Relaxed point defects in InGa3Se4 (Pm)

Each is one defect in a periodic cell, named by the atoms that it adds and removes. Nearby atoms may have rearranged, and its site needn't be the most stable one. Unless it was free, the lattice is the bulk crystal's, which may come from another functional.

In in place of one Ga atom (Ga17In7Se24, charge -2), loosely relaxed in r2SCAN+rVV10:
48
Lattice="6.6231 -7.6278 -0.0163 2.23 7.6278 -8.1385 4.3931 7.6278 8.1222" pbc="T T T"
Se 7.743 1.93 -6.459
Se 4.513 3.846 -6.353
Se 4.544 7.72 -6.35
Ga 8.967 0.04 -5.4
Ga 8.871 3.878 -5.408
Ga 5.589 1.902 -5.233
Ga 5.503 5.834 -5.162
Ga 5.423 -2.03 -2.818
In 8.796 -0.08 -2.82
Ga 5.559 1.846 -2.784
In 2.137 3.784 -2.82
In 8.855 3.808 -2.834
In 8.732 7.708 -2.809
Ga 5.473 5.702 -2.692
Ga 5.442 9.274 -2.436
Se 4.481 -0.053 -1.665
Se 4.474 3.716 -1.617
Se 7.51 -1.97 -1.52
Se 0.956 1.875 -1.511
Se 7.654 1.884 -1.53
Se 11.122 3.834 -1.544
Se 7.619 5.703 -1.519
Se 4.318 7.364 -1.29
Se 7.606 9.444 -1.228
Se 5.674 1.951 1.453
Se 9.1 3.825 1.515
Se 5.493 5.731 1.61
Se 12.189 5.771 1.633
Se 5.516 9.539 1.65
Se 5.432 -1.849 1.737
Se 8.858 0.039 1.734
Se 2.188 3.945 1.66
Se 8.91 7.616 1.711
Ga 6.87 3.86 2.633
Ga 6.602 0.119 2.723
Ga 6.639 7.608 2.685
Ga 6.641 11.459 2.72
Ga 10.017 5.691 2.85
Ga 9.967 1.942 2.864
Ga 3.367 5.745 2.893
In 3.726 2.387 3.256
In 5.977 3.687 5.071
Ga 9.858 1.918 5.328
Ga 3.344 5.649 5.344
In 6.534 7.588 5.261
Se 8.652 3.743 6.364
Se 8.868 -0.025 6.462
Se 5.404 5.728 6.659

In in place of one Ga atom (Ga17In7Se24, charge -4), loosely relaxed in r2SCAN+rVV10:
48
Lattice="6.6231 -7.6278 -0.0163 2.23 7.6278 -8.1385 4.3931 7.6278 8.1222" pbc="T T T"
Se 7.689 2.022 -6.598
Se 4.512 3.87 -6.342
Ga 8.871 3.856 -5.467
In 8.945 0.091 -5.209
Ga 5.64 1.978 -5.228
Ga 5.454 5.775 -5.051
In 8.936 3.703 -2.892
In 8.728 7.68 -2.866
Ga 5.676 1.887 -2.76
In 2.355 4.299 -2.827
Ga 5.499 -1.945 -2.69
Ga 5.051 9.389 -2.709
Ga 5.477 5.65 -2.598
In 8.821 -0.399 -2.528
Se 4.417 0.04 -1.734
Se 1.017 2.118 -1.59
Se 7.718 5.667 -1.559
Se 7.757 1.884 -1.469
Se 4.604 3.65 -1.491
Se 11.135 4.008 -1.507
Se 7.424 9.466 -1.505
Se 4.452 7.337 -1.189
Se 7.231 -1.891 -1.017
Se 5.664 1.852 1.383
Se 5.411 9.388 1.399
Se 2.21 3.86 1.616
Se 5.528 5.645 1.622
Se 8.858 -0.005 1.732
Se 8.976 3.852 1.704
Se 12.184 5.61 1.692
Se 5.388 -1.876 1.751
Se 8.953 7.623 1.787
Se 2.461 0.119 1.862
Ga 6.692 3.698 2.599
Ga 6.606 7.631 2.605
Ga 6.593 0.045 2.686
Ga 10.029 1.89 2.811
Ga 3.341 5.666 2.837
Ga 6.62 11.155 2.806
Ga 10.102 5.7 2.962
Ga 3.671 2.299 3.09
In 6.224 3.683 5.119
In 6.515 7.853 5.162
Ga 9.959 1.985 5.269
Ga 3.31 5.716 5.294
Se 8.667 3.749 6.339
Se 8.903 0.062 6.381
Se 5.44 5.802 6.475

In in place of one Ga atom (Ga17In7Se24, charge -3, atomic moments summing to 0.5 μB), relaxed in r2SCAN+rVV10:
48
Lattice="6.6231 -7.6278 -0.0163 2.23 7.6278 -8.1385 4.3931 7.6278 8.1222" pbc="T T T"
Se 7.683 2.033 -6.569
Se 4.481 3.891 -6.308
Ga 8.888 3.88 -5.464
In 9.008 0.123 -5.228
Ga 5.622 1.971 -5.222
Ga 5.524 5.83 -5.1
In 8.933 3.699 -2.895
In 8.709 7.652 -2.875
Ga 5.642 1.877 -2.759
In 2.242 4.086 -2.789
Ga 5.027 9.413 -2.751
Ga 5.492 -1.955 -2.742
Ga 5.481 5.707 -2.631
In 8.859 -0.286 -2.543
Se 4.466 0.006 -1.677
Se 1.013 1.984 -1.558
Se 4.552 3.699 -1.55
Se 7.691 5.647 -1.557
Se 7.716 1.885 -1.465
Se 11.119 3.979 -1.494
Se 7.396 9.437 -1.525
Se 7.361 -1.996 -1.184
Se 4.463 7.371 -1.177
Se 5.688 1.878 1.368
Se 2.226 3.874 1.62
Se 5.527 5.672 1.634
Se 12.156 5.7 1.632
Se 5.471 9.482 1.558
Se 5.431 -1.863 1.694
Se 8.889 0.004 1.726
Se 8.962 3.843 1.701
Se 2.479 0.132 1.776
Se 8.924 7.648 1.757
Ga 6.676 3.719 2.624
Ga 6.615 0.06 2.671
Ga 6.624 7.621 2.665
Ga 6.596 11.394 2.768
Ga 9.997 1.904 2.858
Ga 3.347 5.68 2.856
Ga 10.057 5.725 2.911
Ga 3.646 2.229 3.026
In 6.274 3.654 5.166
In 6.541 7.694 5.232
Ga 9.928 1.939 5.311
Ga 3.298 5.698 5.322
Se 8.868 0.03 6.414
Se 8.705 3.759 6.384
Se 5.416 5.729 6.546

In in place of one Se atom (Ga18In7Se23, charge +1), relaxed in r2SCAN+rVV10:
48
Lattice="6.6231 -7.6278 -0.0163 2.23 7.6278 -8.1385 4.3931 7.6278 8.1222" pbc="T T T"
Se 7.697 1.91 -6.759
Se 4.439 3.858 -6.509
Ga 8.824 0.035 -5.618
Ga 8.812 3.783 -5.578
Ga 5.57 1.902 -5.504
Ga 5.544 5.731 -5.288
Ga 5.729 1.916 -3.067
In 8.672 0.308 -3.044
In 8.596 3.471 -3.012
In 2.27 3.879 -2.832
Ga 5.521 5.717 -2.817
Ga 5.626 -1.874 -2.745
In 8.807 7.513 -2.706
Ga 5.491 9.511 -2.736
Se 4.711 0.137 -1.664
Se 4.669 3.696 -1.697
Se 10.933 3.735 -1.667
Se 4.366 7.616 -1.684
Se 7.764 -1.707 -1.569
Se 11.15 7.619 -1.553
Se 7.607 5.486 -1.545
Se 1.097 1.996 -1.439
Se 7.576 9.457 -1.445
In 7.583 1.908 -0.207
Se 5.473 -1.861 1.6
Se 2.262 0.01 1.645
Se 12.068 5.69 1.571
Se 8.818 7.56 1.649
Se 2.259 3.824 1.685
Se 5.48 5.701 1.722
Se 5.461 9.518 1.706
Se 8.872 -0.023 1.878
Se 5.457 1.902 1.862
Se 8.847 3.815 1.878
Ga 6.624 11.459 2.703
Ga 6.627 7.621 2.781
Ga 6.592 -0.074 2.867
Ga 3.208 1.906 2.948
Ga 6.589 3.848 2.911
Ga 9.995 5.78 2.921
Ga 9.985 1.903 3.014
Ga 3.34 5.637 2.989
Ga 3.277 5.679 5.447
In 6.642 7.67 5.377
Ga 9.988 1.921 5.458
In 6.586 3.794 5.477
Se 8.974 3.873 6.575
Se 5.392 5.748 6.714

In in place of one Se atom (Ga18In7Se23, charge +3), relaxed in r2SCAN+rVV10:
48
Lattice="6.6231 -7.6278 -0.0163 2.23 7.6278 -8.1385 4.3931 7.6278 8.1222" pbc="T T T"
Se 7.668 1.92 -6.677
Se 4.423 3.861 -6.472
Se 4.478 7.626 -6.405
Ga 8.785 0.042 -5.615
Ga 5.525 1.904 -5.488
Ga 8.786 3.753 -5.534
Ga 5.537 5.696 -5.222
In 8.873 0.097 -3.005
Ga 5.238 1.924 -3.035
In 8.794 3.671 -2.907
Ga 5.588 -1.883 -2.781
In 2.178 3.861 -2.805
Ga 5.569 5.67 -2.763
Ga 5.635 9.524 -2.754
In 8.835 7.551 -2.689
Se 11.102 3.764 -1.675
Se 4.502 7.636 -1.658
Se 4.609 0.073 -1.606
Se 4.563 3.743 -1.588
Se 7.703 -1.725 -1.514
Se 7.639 5.534 -1.461
Se 11.169 7.631 -1.54
Se 1.048 1.971 -1.411
Se 7.655 9.496 -1.419
In 7.512 1.652 -0.435
Se 12.08 5.708 1.575
Se 8.81 7.583 1.642
Se 5.467 -1.899 1.671
Se 5.585 1.888 1.704
Se 5.486 5.71 1.671
Se 5.452 9.543 1.671
Se 8.829 0.038 1.806
Se 2.235 3.812 1.76
Se 8.852 3.8 1.769
Ga 6.605 7.644 2.746
Ga 6.596 11.456 2.721
Ga 6.635 3.856 2.833
Ga 6.602 -0.066 2.874
Ga 3.29 1.898 2.902
Ga 3.372 5.689 2.942
Ga 9.973 5.771 2.874
Ga 9.979 1.937 2.982
In 6.552 7.667 5.346
Ga 9.96 1.931 5.439
In 6.617 3.803 5.409
Ga 3.327 5.76 5.417
Se 8.966 3.878 6.566
Se 5.415 5.73 6.694

In in place of one Se atom (Ga18In7Se23, charge -1), relaxed in r2SCAN+rVV10:
48
Lattice="6.6231 -7.6278 -0.0163 2.23 7.6278 -8.1385 4.3931 7.6278 8.1222" pbc="T T T"
Se 7.622 1.886 -6.583
Se 4.398 3.859 -6.472
Se 4.477 7.646 -6.447
Ga 8.81 0.002 -5.471
Ga 8.803 3.76 -5.471
Ga 5.527 5.713 -5.27
Ga 5.451 1.918 -5.212
In 8.945 0.402 -2.908
In 8.821 3.283 -2.926
Ga 5.555 -1.764 -2.786
In 2.149 4.023 -2.849
Ga 5.581 5.64 -2.805
Ga 5.775 1.998 -2.729
In 8.831 7.391 -2.748
Ga 5.601 9.506 -2.692
Se 7.673 -1.554 -1.57
Se 4.477 0.082 -1.64
Se 4.428 3.841 -1.647
Se 11.161 3.789 -1.618
Se 7.691 5.328 -1.563
Se 4.625 7.545 -1.609
Se 1.032 2.035 -1.504
Se 7.733 9.437 -1.498
In 7.513 1.837 -0.492
Se 5.455 -1.922 1.596
Se 12.029 5.737 1.554
Se 8.79 7.596 1.646
Se 2.249 3.783 1.705
Se 5.463 5.687 1.664
Se 5.438 9.545 1.651
Se 8.845 -0.047 1.808
Se 5.441 1.869 1.834
Se 8.835 3.811 1.778
Ga 6.588 7.628 2.719
Ga 6.562 11.506 2.692
Ga 6.573 -0.115 2.819
Ga 6.593 3.827 2.823
Ga 9.942 1.898 2.928
Ga 3.328 5.64 2.95
Ga 9.936 5.788 2.883
Ga 3.24 1.892 2.995
In 6.576 7.716 5.294
Ga 9.951 1.933 5.375
In 6.626 3.825 5.392
Ga 3.357 5.666 5.399
Se 8.948 -0.019 6.52
Se 8.987 3.888 6.513
Se 5.445 5.767 6.663

In in place of one Se atom (Ga18In7Se23, charge -3), relaxed in r2SCAN+rVV10:
48
Lattice="6.6231 -7.6278 -0.0163 2.23 7.6278 -8.1385 4.3931 7.6278 8.1222" pbc="T T T"
Se 7.729 1.89 -6.41
Se 4.44 7.621 -6.354
Se 4.466 3.801 -6.333
Ga 8.866 -0.047 -5.403
Ga 8.847 3.867 -5.362
Ga 5.563 1.88 -5.218
Ga 5.584 5.762 -5.216
In 8.79 7.59 -2.984
Ga 5.548 -1.97 -2.75
In 8.838 -0.042 -2.825
Ga 5.557 1.887 -2.774
In 2.134 3.821 -2.826
In 8.828 3.905 -2.784
Ga 5.569 5.77 -2.752
Ga 5.503 9.557 -2.802
Se 4.489 3.816 -1.666
Se 4.511 -0.03 -1.619
Se 7.663 9.542 -1.558
Se 7.663 1.9 -1.531
Se 11.116 3.853 -1.525
Se 4.49 7.604 -1.54
Se 7.633 -1.916 -1.441
Se 1.041 1.901 -1.444
Se 7.607 5.749 -1.405
In 5.332 1.916 0.784
Se 12.104 5.733 1.608
Se 5.442 -1.977 1.66
Se 5.485 5.761 1.674
Se 5.485 9.548 1.662
Se 8.908 -0.022 1.827
Se 2.209 3.847 1.831
Se 8.916 3.802 1.785
Se 8.86 7.592 1.791
Ga 6.427 0.256 2.528
Ga 6.456 3.553 2.537
Ga 6.579 11.456 2.717
Ga 6.573 7.61 2.752
Ga 3.656 1.921 2.876
Ga 9.956 1.892 2.921
Ga 9.979 5.65 2.926
Ga 3.365 5.726 2.967
In 6.565 3.876 5.162
In 6.539 7.558 5.333
Ga 9.957 1.891 5.383
Ga 3.342 5.717 5.44
Se 8.887 0.013 6.524
Se 8.897 3.776 6.535
Se 5.413 5.708 6.767

In in place of one Se atom (Ga18In7Se23, charge +2, atomic moments summing to 0.6 μB), relaxed in r2SCAN+rVV10:
48
Lattice="6.6231 -7.6278 -0.0163 2.23 7.6278 -8.1385 4.3931 7.6278 8.1222" pbc="T T T"
Se 7.696 1.921 -6.7
Se 4.432 3.863 -6.485
Se 4.487 7.639 -6.449
Ga 8.809 0.024 -5.609
Ga 5.554 1.905 -5.517
Ga 8.808 3.785 -5.532
Ga 5.549 5.724 -5.263
Ga 5.365 1.926 -3.062
In 8.801 0.278 -3.013
In 8.716 3.505 -2.927
Ga 5.603 -1.869 -2.779
In 2.208 3.899 -2.814
Ga 5.551 5.695 -2.795
In 8.82 7.509 -2.688
Ga 5.577 9.522 -2.725
Se 11.042 3.76 -1.655
Se 4.456 7.622 -1.66
Se 7.727 -1.674 -1.558
Se 4.637 0.099 -1.631
Se 4.595 3.734 -1.632
Se 11.167 7.628 -1.554
Se 7.624 5.48 -1.508
Se 1.072 1.995 -1.427
Se 7.637 9.478 -1.432
In 7.515 1.676 -0.317
Se 5.479 -1.877 1.63
Se 12.074 5.696 1.565
Se 8.813 7.576 1.64
Se 2.251 3.812 1.729
Se 5.484 5.706 1.69
Se 5.455 9.533 1.68
Se 5.515 1.895 1.803
Se 8.85 3.794 1.786
Se 8.856 0.002 1.851
Ga 6.605 11.457 2.712
Ga 6.612 7.635 2.754
Ga 6.599 -0.074 2.878
Ga 3.259 1.9 2.943
Ga 6.627 3.856 2.856
Ga 9.976 5.765 2.876
Ga 9.981 1.926 2.99
Ga 3.363 5.655 2.967
Ga 9.973 1.935 5.445
In 6.612 3.802 5.43
Ga 3.311 5.718 5.434
In 6.575 7.671 5.356
Se 8.975 3.886 6.567
Se 5.411 5.735 6.705

In in place of one Se atom (Ga18In7Se23, charge -2, atomic moments summing to 0.5 μB), loosely relaxed in r2SCAN+rVV10:
48
Lattice="6.6231 -7.6278 -0.0163 2.23 7.6278 -8.1385 4.3931 7.6278 8.1222" pbc="T T T"
Se 7.689 1.864 -6.414
Se 4.348 7.559 -6.358
Se 4.454 3.781 -6.319
Ga 8.78 3.823 -5.351
Ga 8.797 -0.045 -5.342
Ga 5.553 1.881 -5.17
Ga 5.55 5.73 -5.194
In 8.813 7.59 -3.077
Ga 5.519 9.546 -2.894
In 8.811 -0.012 -2.763
In 2.164 3.82 -2.751
In 8.81 3.864 -2.774
Ga 5.544 -1.951 -2.69
Ga 5.556 1.905 -2.713
Ga 5.571 5.757 -2.727
Se 7.666 9.537 -1.69
Se 4.515 3.819 -1.554
Se 11.148 3.813 -1.609
Se 4.522 7.653 -1.579
Se 4.512 0 -1.539
Se 7.655 5.789 -1.456
Se 7.633 -1.906 -1.396
Se 1.004 1.893 -1.426
Se 7.642 1.919 -1.432
In 5.363 1.907 1.089
Se 5.39 -2.043 1.632
Se 5.509 5.823 1.626
Se 8.993 -0.032 1.74
Se 9.001 3.848 1.735
Se 12.094 5.723 1.663
Se 5.521 9.574 1.679
Se 2.126 3.879 1.782
Se 8.867 7.606 1.806
Ga 6.577 0.053 2.427
Ga 6.606 3.73 2.466
Ga 3.362 1.911 2.763
Ga 6.595 7.639 2.776
Ga 6.596 11.465 2.781
Ga 9.982 1.907 2.898
Ga 3.39 5.709 2.928
Ga 9.976 5.689 2.975
In 6.591 3.882 5.092
Ga 9.946 1.894 5.363
Ga 3.352 5.713 5.395
In 6.557 7.581 5.364
Se 8.871 -0.008 6.472
Se 8.865 3.766 6.524
Se 5.421 5.669 6.71

Ga in place of one In atom (Ga19In5Se24, charge -2), loosely relaxed in r2SCAN+rVV10:
48
Lattice="6.6231 -7.6278 -0.0163 2.23 7.6278 -8.1385 4.3931 7.6278 8.1222" pbc="T T T"
Se 7.599 2.016 -6.636
Se 4.391 3.86 -6.356
Se 4.488 7.64 -6.422
Ga 8.779 3.826 -5.488
Ga 5.558 1.966 -5.255
Ga 8.862 0.231 -5.232
Ga 5.47 5.77 -5.18
Ga 9.138 -0.666 -2.94
In 8.771 3.643 -2.911
In 8.797 7.557 -2.852
Ga 5.658 1.86 -2.793
In 2.281 4.098 -2.766
Ga 5.524 9.491 -2.786
Ga 5.619 -1.897 -2.664
Ga 5.491 5.716 -2.724
Se 7.8 1.575 -1.721
Se 11.116 3.802 -1.687
Se 4.478 0.026 -1.636
Se 4.608 3.739 -1.554
Se 1.051 1.978 -1.486
Se 7.682 5.612 -1.532
Se 4.52 7.648 -1.544
Se 7.637 9.493 -1.52
Se 7.531 -1.899 -1.185
Se 5.439 -1.876 1.605
Se 5.504 1.911 1.619
Se 5.482 5.727 1.637
Se 5.443 9.535 1.629
Se 8.867 0.01 1.734
Se 2.241 3.798 1.732
Se 12.118 5.813 1.71
Se 8.891 3.856 1.784
Se 8.851 7.623 1.767
Ga 6.596 -0.019 2.704
Ga 6.612 3.812 2.717
Ga 6.586 7.657 2.726
Ga 6.54 11.489 2.802
Ga 3.336 1.883 2.888
Ga 9.962 1.912 2.917
Ga 3.327 5.708 2.89
Ga 10.026 5.765 2.981
In 6.562 3.796 5.289
Ga 3.315 5.712 5.349
In 6.546 7.684 5.301
Ga 9.986 1.923 5.376
Se 8.907 -0.007 6.491
Se 8.868 3.803 6.501
Se 5.4 5.717 6.624

Ga in place of one Se atom (Ga19In6Se23, charge +1), relaxed in r2SCAN+rVV10:
48
Lattice="6.6231 -7.6278 -0.0163 2.23 7.6278 -8.1385 4.3931 7.6278 8.1222" pbc="T T T"
Se 7.724 1.957 -6.735
Se 4.467 3.879 -6.508
Ga 8.833 0.06 -5.621
Ga 5.597 1.925 -5.491
Ga 8.824 3.805 -5.459
Ga 5.555 5.765 -5.279
In 8.745 0.336 -3.036
Ga 5.726 1.985 -3.041
In 8.574 3.44 -2.868
In 2.287 3.869 -2.872
Ga 5.607 -1.878 -2.825
Ga 5.531 5.745 -2.809
In 8.811 7.533 -2.683
Ga 5.517 9.542 -2.731
Se 4.689 0.145 -1.726
Se 4.639 3.741 -1.677
Se 4.401 7.639 -1.658
Se 7.747 -1.7 -1.628
Se 10.978 3.773 -1.646
Se 1.089 2.021 -1.459
Se 7.602 5.529 -1.513
Se 7.612 9.514 -1.456
Ga 7.154 0.998 -0.34
Se 12.087 5.723 1.541
Se 5.501 -1.851 1.632
Se 2.277 0.047 1.649
Se 8.835 7.599 1.635
Se 2.252 3.848 1.72
Se 8.851 3.802 1.737
Se 5.481 5.729 1.688
Se 5.467 9.546 1.662
Se 5.493 1.918 1.808
Se 8.871 0.004 1.867
Ga 6.631 7.651 2.735
Ga 6.631 11.479 2.664
Ga 6.642 3.87 2.823
Ga 9.97 5.738 2.84
Ga 6.6 -0.041 2.892
Ga 3.251 1.937 2.949
Ga 9.98 1.954 2.962
Ga 3.359 5.673 2.985
In 6.587 7.691 5.331
Ga 9.983 1.962 5.415
In 6.608 3.823 5.4
Ga 3.289 5.708 5.442
Se 8.941 0.032 6.573
Se 8.972 3.902 6.558
Se 5.415 5.756 6.695

Ga in place of one Se atom (Ga19In6Se23, charge +3), relaxed in r2SCAN+rVV10:
48
Lattice="6.6231 -7.6278 -0.0163 2.23 7.6278 -8.1385 4.3931 7.6278 8.1222" pbc="T T T"
Se 7.667 1.92 -6.663
Se 4.418 3.852 -6.48
Se 4.477 7.631 -6.393
Ga 8.794 0.06 -5.579
Ga 5.518 1.903 -5.478
Ga 8.794 3.756 -5.539
Ga 5.538 5.69 -5.243
Ga 5.208 1.91 -3.02
In 8.836 0.169 -2.933
In 8.802 3.632 -2.893
Ga 5.583 -1.883 -2.77
In 2.171 3.882 -2.797
Ga 5.568 5.659 -2.783
Ga 5.665 9.52 -2.777
In 8.835 7.559 -2.746
Se 11.13 3.762 -1.701
Se 4.521 7.64 -1.687
Se 4.583 0.061 -1.615
Se 4.559 3.747 -1.599
Se 11.155 7.623 -1.56
Se 7.698 -1.716 -1.516
Se 7.656 5.537 -1.501
Se 1.06 1.97 -1.408
Se 7.674 9.486 -1.428
Ga 7.958 1.89 -0.139
Se 5.595 1.89 1.6
Se 5.49 5.71 1.641
Se 12.093 5.723 1.593
Se 8.811 7.581 1.627
Se 5.458 9.545 1.649
Se 5.471 -1.907 1.655
Se 2.24 3.813 1.748
Se 8.852 0.044 1.781
Se 8.849 3.769 1.782
Ga 6.603 7.641 2.731
Ga 6.597 11.45 2.727
Ga 6.596 -0.034 2.808
Ga 6.59 3.825 2.801
Ga 3.341 1.906 2.873
Ga 3.39 5.678 2.924
Ga 9.986 5.8 2.876
Ga 10.017 1.909 2.997
In 6.554 7.666 5.333
In 6.613 3.79 5.382
Ga 3.334 5.765 5.403
Ga 9.976 1.92 5.454
Se 8.956 3.866 6.549
Se 5.422 5.721 6.67

Ga in place of one Se atom (Ga19In6Se23, charge -1), relaxed in r2SCAN+rVV10:
48
Lattice="6.6231 -7.6278 -0.0163 2.23 7.6278 -8.1385 4.3931 7.6278 8.1222" pbc="T T T"
Se 7.681 1.873 -6.438
Se 4.366 7.575 -6.383
Se 4.458 3.797 -6.327
Ga 8.785 3.81 -5.365
Ga 8.804 -0.021 -5.347
Ga 5.558 1.897 -5.165
Ga 5.544 5.737 -5.19
In 8.824 7.566 -3.03
Ga 5.48 9.533 -2.881
In 8.799 0.004 -2.769
In 2.176 3.822 -2.754
In 8.791 3.839 -2.785
Ga 5.543 -1.92 -2.7
Ga 5.556 1.91 -2.707
Ga 5.563 5.747 -2.721
Se 7.653 9.532 -1.712
Se 11.138 3.812 -1.624
Se 4.51 7.644 -1.576
Se 4.502 0.009 -1.543
Se 4.514 3.819 -1.55
Se 7.652 5.773 -1.46
Se 7.626 -1.903 -1.419
Se 0.992 1.902 -1.444
Se 7.629 1.917 -1.41
Se 5.4 -2.018 1.62
Se 5.508 5.821 1.606
Se 8.977 -0.045 1.712
Se 2.139 3.859 1.747
Se 8.992 3.867 1.715
Se 12.097 5.73 1.672
Se 5.511 9.572 1.684
Se 8.868 7.631 1.785
Ga 5.48 1.911 1.912
Ga 6.64 -0.068 2.484
Ga 6.673 3.865 2.504
Ga 3.256 1.908 2.783
Ga 6.609 7.649 2.77
Ga 6.603 11.468 2.785
Ga 9.965 1.908 2.897
Ga 3.382 5.693 2.915
Ga 9.975 5.728 2.96
In 6.601 3.87 5.12
Ga 9.93 1.9 5.359
Ga 3.348 5.705 5.378
In 6.561 7.607 5.353
Se 8.879 -0.017 6.477
Se 8.868 3.789 6.517
Se 5.426 5.671 6.67

Ga in place of one Se atom (Ga19In6Se23, charge -3), loosely relaxed in r2SCAN+rVV10:
48
Lattice="6.6231 -7.6278 -0.0163 2.23 7.6278 -8.1385 4.3931 7.6278 8.1222" pbc="T T T"
Se 7.705 1.884 -6.399
Se 4.461 3.777 -6.322
Se 4.427 7.594 -6.346
Ga 8.856 -0.041 -5.377
Ga 8.83 3.857 -5.35
Ga 5.555 1.873 -5.168
Ga 5.566 5.735 -5.197
In 8.781 7.594 -3.014
Ga 5.53 9.547 -2.871
In 8.822 -0.025 -2.798
In 2.158 3.813 -2.788
In 8.817 3.873 -2.772
Ga 5.531 -1.951 -2.727
Ga 5.55 1.893 -2.709
Ga 5.558 5.745 -2.729
Se 4.504 -0.022 -1.559
Se 4.494 3.812 -1.583
Se 11.137 3.83 -1.572
Se 4.502 7.624 -1.566
Se 7.659 9.539 -1.578
Se 7.657 1.9 -1.471
Se 7.624 -1.919 -1.433
Se 1.016 1.894 -1.438
Se 7.621 5.752 -1.42
Ga 5.357 1.898 0.93
Se 12.096 5.722 1.647
Se 5.425 -1.978 1.674
Se 5.467 5.766 1.663
Se 5.489 9.542 1.679
Se 8.885 -0.008 1.799
Se 8.901 3.805 1.781
Se 2.183 3.851 1.812
Se 8.858 7.597 1.803
Ga 6.399 0.283 2.492
Ga 6.412 3.519 2.473
Ga 6.586 11.443 2.749
Ga 3.67 1.925 2.786
Ga 6.571 7.598 2.766
Ga 9.943 1.892 2.912
Ga 3.337 5.734 2.942
Ga 9.953 5.653 2.943
In 6.55 3.849 5.11
Ga 9.94 1.891 5.375
Ga 3.331 5.725 5.413
In 6.55 7.564 5.351
Se 8.869 0.007 6.511
Se 8.87 3.775 6.518
Se 5.407 5.682 6.725

Ga in place of one Se atom (Ga19In6Se23, charge +2, atomic moments summing to 0.6 μB), loosely relaxed in r2SCAN+rVV10:
48
Lattice="6.6231 -7.6278 -0.0163 2.23 7.6278 -8.1385 4.3931 7.6278 8.1222" pbc="T T T"
Se 7.719 1.952 -6.708
Se 4.458 3.881 -6.486
Ga 8.823 0.054 -5.619
Ga 5.585 1.927 -5.502
Ga 8.816 3.792 -5.494
Ga 5.55 5.749 -5.253
In 8.767 0.308 -3.014
Ga 5.6 1.976 -3.029
In 8.627 3.501 -2.869
In 2.254 3.868 -2.853
Ga 5.605 -1.88 -2.817
Ga 5.533 5.73 -2.783
In 8.819 7.543 -2.669
Ga 5.576 9.542 -2.736
Se 4.661 0.114 -1.689
Se 11.018 3.777 -1.69
Se 4.427 7.66 -1.668
Se 7.731 -1.698 -1.589
Se 4.613 3.744 -1.647
Se 1.07 2.006 -1.458
Se 7.607 5.527 -1.502
Se 7.632 9.517 -1.433
Ga 7.138 0.995 -0.401
Se 12.091 5.724 1.552
Se 8.838 7.604 1.647
Se 5.498 -1.86 1.668
Se 2.272 0.034 1.687
Se 8.865 3.82 1.726
Se 5.486 5.736 1.672
Se 5.465 9.554 1.651
Se 8.847 0.03 1.818
Se 5.54 1.896 1.757
Se 2.251 3.841 1.755
Ga 6.625 7.661 2.726
Ga 6.619 11.477 2.675
Ga 6.654 3.871 2.794
Ga 9.974 5.743 2.846
Ga 6.617 -0.037 2.901
Ga 3.293 1.923 2.925
Ga 9.977 1.963 2.943
Ga 3.365 5.709 2.957
In 6.568 7.679 5.329
Ga 9.968 1.956 5.408
In 6.605 3.81 5.381
Ga 3.309 5.741 5.426
Se 8.962 3.897 6.544
Se 8.947 0.029 6.578
Se 5.417 5.738 6.685

Ga in place of one Se atom (Ga19In6Se23, charge -2, atomic moments summing to 0.5 μB), loosely relaxed in r2SCAN+rVV10:
48
Lattice="6.6231 -7.6278 -0.0163 2.23 7.6278 -8.1385 4.3931 7.6278 8.1222" pbc="T T T"
Se 7.689 1.873 -6.397
Se 4.379 7.562 -6.36
Se 4.456 3.781 -6.299
Ga 8.828 -0.026 -5.331
Ga 8.797 3.832 -5.341
Ga 5.557 5.729 -5.179
Ga 5.562 1.893 -5.128
In 8.808 7.587 -3.072
Ga 5.52 9.543 -2.913
In 8.804 3.853 -2.761
Ga 5.536 -1.934 -2.681
In 8.809 0.005 -2.75
Ga 5.553 1.901 -2.66
In 2.177 3.818 -2.728
Ga 5.561 5.74 -2.706
Se 7.664 9.537 -1.691
Se 11.152 3.809 -1.615
Se 4.526 7.656 -1.579
Se 4.501 -0.007 -1.508
Se 4.513 3.819 -1.516
Se 7.653 5.787 -1.452
Se 7.627 -1.904 -1.397
Se 0.986 1.896 -1.422
Se 7.645 1.922 -1.397
Ga 5.42 1.914 1.358
Se 5.401 -2.019 1.643
Se 5.504 5.825 1.626
Se 8.968 -0.021 1.736
Se 8.979 3.855 1.74
Se 12.1 5.729 1.693
Se 5.519 9.57 1.698
Se 2.142 3.872 1.78
Se 8.877 7.626 1.82
Ga 6.555 0.083 2.433
Ga 6.58 3.723 2.45
Ga 3.42 1.913 2.737
Ga 6.605 7.636 2.789
Ga 6.599 11.461 2.806
Ga 9.966 1.91 2.901
Ga 3.377 5.716 2.922
Ga 9.966 5.701 2.981
In 6.582 3.868 5.079
Ga 9.931 1.9 5.365
Ga 3.342 5.715 5.389
In 6.562 7.592 5.377
Se 8.867 -0.008 6.475
Se 8.854 3.777 6.52
Se 5.417 5.665 6.69
